Relaxed structures: Fd-3m PrMg2(111) on Fd-3m YPt2(111)

3 cells of PrMg2(111) on 4 of YPt2(111), with [11-2] along [10-1]; the film is strained by +1.4% and +1.4% in the plane and −1.2% along its normal. The learned potential PET-MAD placed the film on the substrate, for up to three pairs of terminations. DFT then relaxed up to 6 Å on each side of the interface, with the rest of the substrate held and the rest of the film rigid, and the same atoms of each slab alone.

The interface (36 Mg, 18 Pr, 48 Pt and 24 Y atoms), relaxed in r2SCAN+rVV10:
126
Lattice="10.7942 0 0 -5.3971 9.348 0 0 0 40.32" pbc="T T F"
Y 0.006 0 7.108
Y 5.403 0 7.108
Y -2.692 4.674 7.108
Y 2.705 4.674 7.108
Pt -0.008 3.107 7.458
Pt 5.389 3.107 7.458
Pt -2.706 7.782 7.458
Pt 2.691 7.782 7.458
Y 2.701 1.556 8.244
Y 8.098 1.556 8.244
Y 0.002 6.23 8.244
Y 5.399 6.23 8.244
Pt 0.004 1.564 9.744
Pt 5.401 1.564 9.744
Pt -1.351 3.888 9.739
Pt 1.34 3.899 9.74
Pt 4.046 3.888 9.739
Pt 6.737 3.899 9.74
Pt -2.694 6.238 9.744
Pt 2.703 6.238 9.744
Pt -4.05 8.562 9.739
Pt -1.358 8.573 9.74
Pt 1.347 8.562 9.739
Pt 4.039 8.573 9.74
Y 2.7 1.56 11.475
Y 8.097 1.56 11.475
Y 0.002 6.234 11.475
Y 5.399 6.234 11.475
Pt 0 0 11.939
Pt 5.397 0 11.939
Pt -2.699 4.674 11.939
Pt 2.699 4.674 11.939
Y 0 3.116 12.49
Y 5.397 3.116 12.49
Y -2.699 7.79 12.49
Y 2.698 7.79 12.49
Pt 1.426 0.721 14.078
Pt 2.698 3.101 14.09
Pt -1.356 5.37 14.14
Pt 1.334 5.461 14.09
Pt 4.057 5.46 14.094
Pt 6.755 5.532 14.093
Pt -0.072 7.757 14.082
Pt 5.329 7.835 14.135
Pt 6.846 0.642 14.157
Pt 4.136 0.823 14.152
Pt 9.527 0.93 14.165
Pt 7.942 3.103 14.159
Y 0.353 3.312 15.848
Y 5.041 3.328 15.849
Y 2.693 7.382 15.852
Y -2.691 7.789 15.886
Pt 2.687 1.395 16.319
Pt -0.152 6.325 16.322
Pt 5.538 6.325 16.323
Pt 8.107 1.558 16.367
Y 5.519 0.074 16.87
Y 10.671 0.068 16.868
Y 8.093 4.538 16.866
Pt 1.213 2.23 18.418
Pt 4.091 2.217 18.44
Pt 5.539 4.622 18.416
Pt -0.13 4.69 18.443
Pt 1.325 7.159 18.42
Pt 4.129 7.125 18.451
Y 2.696 4.673 18.65
Pt 8.163 0.033 18.692
Pt 6.722 2.256 18.692
Pt 9.37 2.394 18.702
Pt -3.985 6.977 18.674
Pt -1.349 7.077 18.695
Pt -2.752 9.31 18.67
Mg -2.688 4.721 19.973
Mg -5.357 9.316 19.97
Mg -0.038 9.331 19.975
Mg 2.647 1.708 20.644
Mg 5.289 6.118 20.65
Mg 0.148 3.197 20.681
Mg 5.24 3.213 20.676
Mg 0.163 6.191 20.655
Mg 2.69 7.622 20.682
Pr 8.089 1.56 21.382
Pr -2.693 7.788 21.527
Pr 2.69 4.662 22.559
Mg 4.552 1.467 22.935
Mg -1.008 4.68 22.937
Mg 4.563 7.895 22.933
Pr 0.87 1.506 23.601
Pr 6.345 4.677 23.616
Pr 0.889 7.841 23.619
Mg 3.605 0.009 25.406
Mg 9.004 0.01 25.415
Mg 6.301 1.566 25.411
Mg -1.792 3.125 25.406
Mg 3.606 3.126 25.415
Mg 0.904 4.682 25.411
Mg -1.791 6.242 25.415
Mg 3.605 6.241 25.406
Mg -4.493 7.798 25.411
Pr 0.906 1.566 27.243
Pr 6.303 4.682 27.243
Pr 0.906 7.798 27.243
Mg 8.101 1.573 27.889
Mg 2.704 4.689 27.889
Mg -2.693 7.805 27.889
Pr 4.506 1.566 28.53
Pr -0.891 4.682 28.53
Pr 4.506 7.798 28.53
Mg 1.803 0.011 30.39
Mg 7.204 0.005 30.384
Mg -0.891 1.565 30.384
Mg 1.807 3.122 30.384
Mg 7.2 3.127 30.39
Mg 4.506 4.681 30.384
Mg -3.59 6.238 30.384
Mg 1.803 6.244 30.39
Mg -0.891 7.797 30.384
Pr 4.507 1.569 32.183
Pr -0.89 4.685 32.183
Pr 4.507 7.801 32.183
Mg 0.903 1.567 32.985
Mg 6.3 4.683 32.985
Mg 0.903 7.799 32.985
Pr 8.101 1.56 33.306
Pr 2.704 4.676 33.306
Pr -2.693 7.792 33.306

The strained slab of Fd-3m PrMg2(111) alone (36 Mg and 18 Pr atoms), relaxed in r2SCAN+rVV10:
54
Lattice="10.7942 0 0 -5.3971 9.348 0 0 0 25.92" pbc="T T F"
Mg 5.384 3.104 6.541
Mg -0.014 6.22 6.541
Mg 5.383 9.336 6.541
Mg 5.381 0.001 6.552
Mg 2.699 1.55 6.551
Mg -0.016 3.117 6.552
Mg 8.096 4.666 6.551
Mg 5.381 6.233 6.552
Mg 2.699 7.782 6.551
Pr 8.086 1.553 8.412
Pr 2.689 4.669 8.412
Pr -2.708 7.785 8.412
Mg 4.496 1.561 8.99
Mg -0.902 4.678 8.99
Mg 4.495 7.794 8.99
Pr 0.9 1.561 9.502
Pr 6.296 4.677 9.502
Pr 0.9 7.792 9.502
Mg 3.601 0.004 11.457
Mg 8.999 0.005 11.466
Mg 6.297 1.561 11.462
Mg -1.796 3.12 11.457
Mg 3.602 3.121 11.466
Mg 0.9 4.677 11.462
Mg -1.795 6.237 11.466
Mg 3.601 6.236 11.457
Mg -4.497 7.793 11.462
Pr 0.902 1.561 13.294
Pr 6.299 4.677 13.294
Pr 0.902 7.793 13.294
Mg 8.097 1.568 13.94
Mg 2.7 4.684 13.94
Mg -2.697 7.8 13.94
Pr 4.502 1.562 14.581
Pr -0.895 4.678 14.581
Pr 4.502 7.794 14.581
Mg 1.799 0.007 16.441
Mg 7.2 0.001 16.435
Mg -0.895 1.56 16.435
Mg 1.803 3.117 16.435
Mg 7.196 3.123 16.441
Mg 4.502 4.676 16.435
Mg -3.594 6.233 16.435
Mg 1.799 6.239 16.441
Mg -0.895 7.793 16.435
Pr 4.503 1.564 18.234
Pr -0.894 4.68 18.234
Pr 4.503 7.796 18.234
Mg 0.899 1.562 19.036
Mg 6.296 4.678 19.036
Mg 0.899 7.794 19.036
Pr 8.097 1.555 19.357
Pr 2.7 4.671 19.357
Pr -2.697 7.787 19.357

The interface (36 Mg, 18 Pr, 48 Pt and 24 Y atoms), relaxed in r2SCAN+rVV10:
126
Lattice="10.7942 0 0 -5.3971 9.348 0 0 0 40.32" pbc="T T F"
Y 0.006 0 7.101
Y 5.403 0 7.101
Y -2.692 4.674 7.101
Y 2.705 4.674 7.101
Pt -0.008 3.107 7.452
Pt 5.389 3.107 7.452
Pt -2.706 7.782 7.452
Pt 2.691 7.782 7.452
Y 2.701 1.556 8.238
Y 8.098 1.556 8.238
Y 0.002 6.23 8.238
Y 5.399 6.23 8.238
Pt 0.004 1.564 9.738
Pt 5.401 1.564 9.738
Pt -1.351 3.888 9.732
Pt 1.34 3.899 9.733
Pt 4.046 3.888 9.732
Pt 6.737 3.899 9.733
Pt -2.694 6.238 9.738
Pt 2.703 6.238 9.738
Pt -4.05 8.562 9.732
Pt -1.358 8.573 9.733
Pt 1.347 8.562 9.732
Pt 4.039 8.573 9.733
Y 2.7 1.56 11.468
Y 8.097 1.56 11.468
Y 0.002 6.234 11.468
Y 5.399 6.234 11.468
Pt 0 0 11.932
Pt 5.397 0 11.932
Pt -2.699 4.674 11.932
Pt 2.699 4.674 11.932
Y 0 3.116 12.483
Y 5.397 3.116 12.483
Y -2.699 7.79 12.483
Y 2.698 7.79 12.483
Pt 1.369 0.772 14.029
Pt 9.469 0.88 14.128
Pt 1.324 5.406 14.055
Pt -1.37 5.528 14.125
Pt 6.727 5.53 14.111
Pt 4.065 0.778 14.192
Pt 6.771 0.832 14.166
Pt 2.723 3.106 14.161
Pt 8.092 3.196 14.171
Pt 4.009 5.478 14.159
Pt 0.074 7.812 14.175
Pt 5.311 7.844 14.169
Y 5.399 3.317 15.712
Y -2.778 7.783 15.676
Y 0.041 3.194 15.836
Y 2.705 7.757 15.795
Pt 2.441 1.402 16.33
Pt 0.149 6.112 16.288
Pt 8.192 1.661 16.364
Pt 5.35 6.296 16.388
Y 5.418 0.121 16.831
Y 10.768 0.038 16.935
Y -2.721 4.718 17.276
Y 2.661 4.806 17.371
Pt -1.434 7.293 18.041
Pt 4.117 2.361 18.076
Pt 8.105 0.049 18.522
Pt 6.688 2.309 18.518
Pt 1.213 7.255 18.5
Pt 1.392 2.479 18.601
Pt 5.488 4.714 18.589
Pt -0.109 4.836 18.637
Pt -4.084 7.25 18.577
Pt -1.347 2.434 18.674
Pt 3.984 7.019 18.716
Pt 2.768 0.148 18.874
Mg 5.682 0.141 20.113
Pr 10.368 0.077 20.25
Pr 3.88 3.248 20.632
Pr -1.56 6.421 20.625
Mg 0.363 3.385 20.849
Mg 5.757 6.191 20.811
Pr 7.681 3.033 21.084
Pr 2.213 6.613 21.107
Pr 2.5 0.141 21.686
Mg 7.74 0.144 23.245
Mg -0.379 1.699 23.388
Mg 5.104 1.67 23.389
Mg -0.423 4.806 23.432
Mg 5.015 7.913 23.392
Mg -0.329 7.966 23.412
Mg 2.223 3.281 23.494
Mg 4.99 4.819 23.451
Mg -3.173 6.362 23.501
Pr 7.71 3.264 25.193
Pr 2.303 6.369 25.177
Pr 2.335 0.164 25.261
Mg 9.495 0.13 25.887
Mg 4.098 3.246 25.887
Mg -1.299 6.362 25.887
Pr 5.9 0.123 26.528
Pr 0.503 3.239 26.528
Pr 5.9 6.356 26.528
Mg 0.499 0.123 28.366
Mg 3.2 1.682 28.362
Mg 8.599 1.683 28.37
Mg 5.896 3.239 28.366
Mg -2.197 4.798 28.362
Mg 3.201 4.799 28.37
Mg 0.499 6.355 28.366
Mg -2.196 7.915 28.37
Mg 3.2 7.914 28.362
Pr 5.893 0.128 30.288
Pr 0.495 3.244 30.288
Pr 5.893 6.36 30.288
Mg 2.298 0.126 30.833
Mg 7.695 3.242 30.833
Mg 2.298 6.358 30.833
Pr 9.49 0.12 31.496
Pr 4.093 3.236 31.496
Pr -1.304 6.352 31.496
Mg 4.087 0.125 33.27
Mg 1.393 1.672 33.27
Mg 6.802 1.686 33.267
Mg -1.31 3.241 33.27
Mg 1.405 4.802 33.267
Mg 6.79 4.788 33.27
Mg 4.087 6.357 33.27
Mg -3.992 7.918 33.267
Mg 1.393 7.904 33.27

The strained slab of Fd-3m PrMg2(111) alone (36 Mg and 18 Pr atoms), relaxed in r2SCAN+rVV10:
54
Lattice="10.7942 0 0 -5.3971 9.348 0 0 0 25.92" pbc="T T F"
Pr 9.49 0.167 6.581
Pr 4.09 3.279 6.582
Pr -1.303 6.393 6.582
Mg 5.874 0.134 6.894
Mg 0.478 3.251 6.894
Mg 5.875 6.366 6.894
Pr 2.287 0.153 7.684
Pr 7.686 3.267 7.685
Pr 2.285 6.381 7.683
Mg 7.679 0.157 9.473
Mg -0.407 1.717 9.471
Mg 4.992 1.708 9.473
Mg 2.281 3.273 9.474
Mg -0.405 4.824 9.474
Mg 4.99 4.834 9.469
Mg -3.116 6.389 9.473
Mg -0.407 7.95 9.47
Mg 4.992 7.94 9.472
Pr 2.292 0.164 11.35
Pr 7.691 3.278 11.35
Pr 2.291 6.393 11.348
Mg 9.485 0.154 11.974
Mg 4.088 3.27 11.974
Mg -1.31 6.386 11.974
Pr 5.889 0.147 12.615
Pr 0.492 3.263 12.615
Pr 5.889 6.379 12.615
Mg 3.189 1.706 14.448
Mg -2.208 4.822 14.448
Mg 3.189 7.938 14.448
Mg 0.488 0.147 14.453
Mg 8.588 1.707 14.457
Mg 5.885 3.263 14.453
Mg 3.191 4.823 14.457
Mg 0.488 6.379 14.453
Mg -2.206 7.939 14.457
Pr 5.882 0.152 16.375
Pr 0.485 3.268 16.375
Pr 5.882 6.384 16.375
Mg 2.287 0.15 16.92
Mg 7.684 3.266 16.92
Mg 2.287 6.382 16.92
Pr 9.479 0.144 17.583
Pr 4.082 3.26 17.583
Pr -1.315 6.376 17.583
Mg 4.076 0.149 19.357
Mg 1.383 1.696 19.356
Mg 6.791 1.71 19.354
Mg -1.321 3.265 19.357
Mg 1.394 4.826 19.354
Mg 6.78 4.812 19.356
Mg 4.076 6.381 19.357
Mg -4.003 7.942 19.354
Mg 1.383 7.928 19.356

The interface (36 Mg, 18 Pr, 48 Pt and 24 Y atoms), relaxed in r2SCAN+rVV10:
126
Lattice="10.7942 0 0 -5.3971 9.348 0 0 0 40.32" pbc="T T F"
Pt 2.698 0.035 7.129
Pt 8.095 0.035 7.129
Pt 1.375 2.329 7.124
Pt 4.025 2.327 7.122
Pt 6.772 2.329 7.124
Pt 9.422 2.327 7.122
Pt 0 4.708 7.129
Pt 5.397 4.708 7.129
Pt -1.323 7.003 7.124
Pt 1.327 7.001 7.122
Pt 4.074 7.003 7.124
Pt 6.724 7.001 7.122
Y 0.002 0.003 8.234
Y 5.399 0.003 8.234
Y -2.696 4.676 8.234
Y 2.701 4.676 8.234
Pt -0.001 3.114 9.249
Pt 5.396 3.114 9.249
Pt -2.7 7.788 9.249
Pt 2.697 7.788 9.249
Y 2.7 1.558 9.702
Y 8.097 1.558 9.702
Y 0.001 6.232 9.702
Y 5.398 6.232 9.702
Pt 0 1.558 11.402
Pt 5.397 1.558 11.402
Pt -1.349 3.895 11.402
Pt 1.349 3.895 11.402
Pt 4.048 3.895 11.402
Pt 6.746 3.895 11.402
Pt -2.699 6.232 11.402
Pt 2.699 6.232 11.402
Pt -4.048 8.569 11.402
Pt -1.349 8.569 11.402
Pt 1.349 8.569 11.402
Pt 4.048 8.569 11.402
Y 2.699 1.558 13.055
Y 8.096 1.558 13.055
Y 0 6.232 13.055
Y 5.397 6.232 13.055
Pt 0.021 0.002 13.597
Pt 2.69 4.697 13.598
Pt 8.081 4.664 13.598
Pt 0 9.346 13.558
Y -0.012 3.121 14.038
Y 5.393 3.122 14.046
Y -2.713 7.798 14.044
Y 2.689 7.792 14.043
Pt 4.028 0.828 15.722
Pt 6.784 0.766 15.727
Pt -0.043 7.761 15.729
Pt 1.385 0.809 15.818
Pt 9.475 0.775 15.812
Pt 8.093 3.065 15.809
Pt 2.675 3.153 15.808
Pt -1.374 5.425 15.809
Pt 6.694 5.391 15.827
Pt 1.303 5.487 15.822
Pt 4.019 5.524 15.821
Pt 5.469 7.78 15.815
Y 0.001 3.119 17.236
Y 5.215 3.164 17.253
Y -2.655 7.613 17.256
Y 2.833 7.922 17.256
Y 5.39 0.007 18.039
Pt 8.119 1.436 18.188
Pt 2.781 1.654 18.189
Pt 5.388 6.244 18.233
Pt -0.141 6.272 18.193
Y 0.267 0.034 18.333
Y 7.971 4.419 18.327
Y 2.537 4.909 18.325
Mg 9.57 1.886 20.411
Mg 1.668 2.695 20.404
Mg 4.899 4.616 20.416
Mg -0.467 4.782 20.407
Mg -3.752 6.609 20.422
Mg 4.252 7.473 20.426
Mg 7.291 0.082 20.462
Mg 4.361 1.601 20.46
Mg -0.872 7.659 20.465
Pr 7.172 3.131 22.338
Pr 1.832 6.205 22.325
Pr -3.64 9.343 22.311
Mg 3.585 3.153 22.858
Mg -1.826 6.191 22.852
Mg 3.632 9.343 22.855
Pr -0.013 9.315 23.442
Pr -0.01 3.097 23.482
Pr 5.394 6.204 23.594
Mg 2.697 1.549 25.375
Mg 8.096 1.55 25.383
Mg 5.393 3.106 25.379
Mg 2.698 4.666 25.383
Mg 8.094 4.665 25.375
Mg -0.004 6.222 25.379
Mg -2.699 7.782 25.383
Mg 2.697 7.781 25.375
Mg 5.393 9.338 25.379
Pr -0.002 3.106 27.212
Pr 5.395 6.222 27.212
Pr -0.002 9.338 27.212
Mg 7.193 3.113 27.858
Mg 1.796 6.229 27.858
Mg -3.601 9.345 27.858
Pr 3.598 3.107 28.499
Pr -1.799 6.223 28.499
Pr 3.598 9.338 28.499
Mg 6.296 1.546 30.352
Mg 0.895 1.552 30.358
Mg 8.995 3.106 30.353
Mg 0.899 4.662 30.352
Mg 6.292 4.668 30.358
Mg 3.598 6.221 30.353
Mg 0.895 7.784 30.358
Mg 6.296 7.778 30.352
Mg -1.799 9.338 30.353
Pr 3.599 3.109 32.151
Pr -1.798 6.225 32.151
Pr 3.599 9.341 32.151
Mg -0.005 3.107 32.954
Mg 5.392 6.223 32.954
Mg -0.005 9.339 32.954
Pr 7.193 3.1 33.275
Pr 1.796 6.216 33.275
Pr -3.602 9.332 33.275
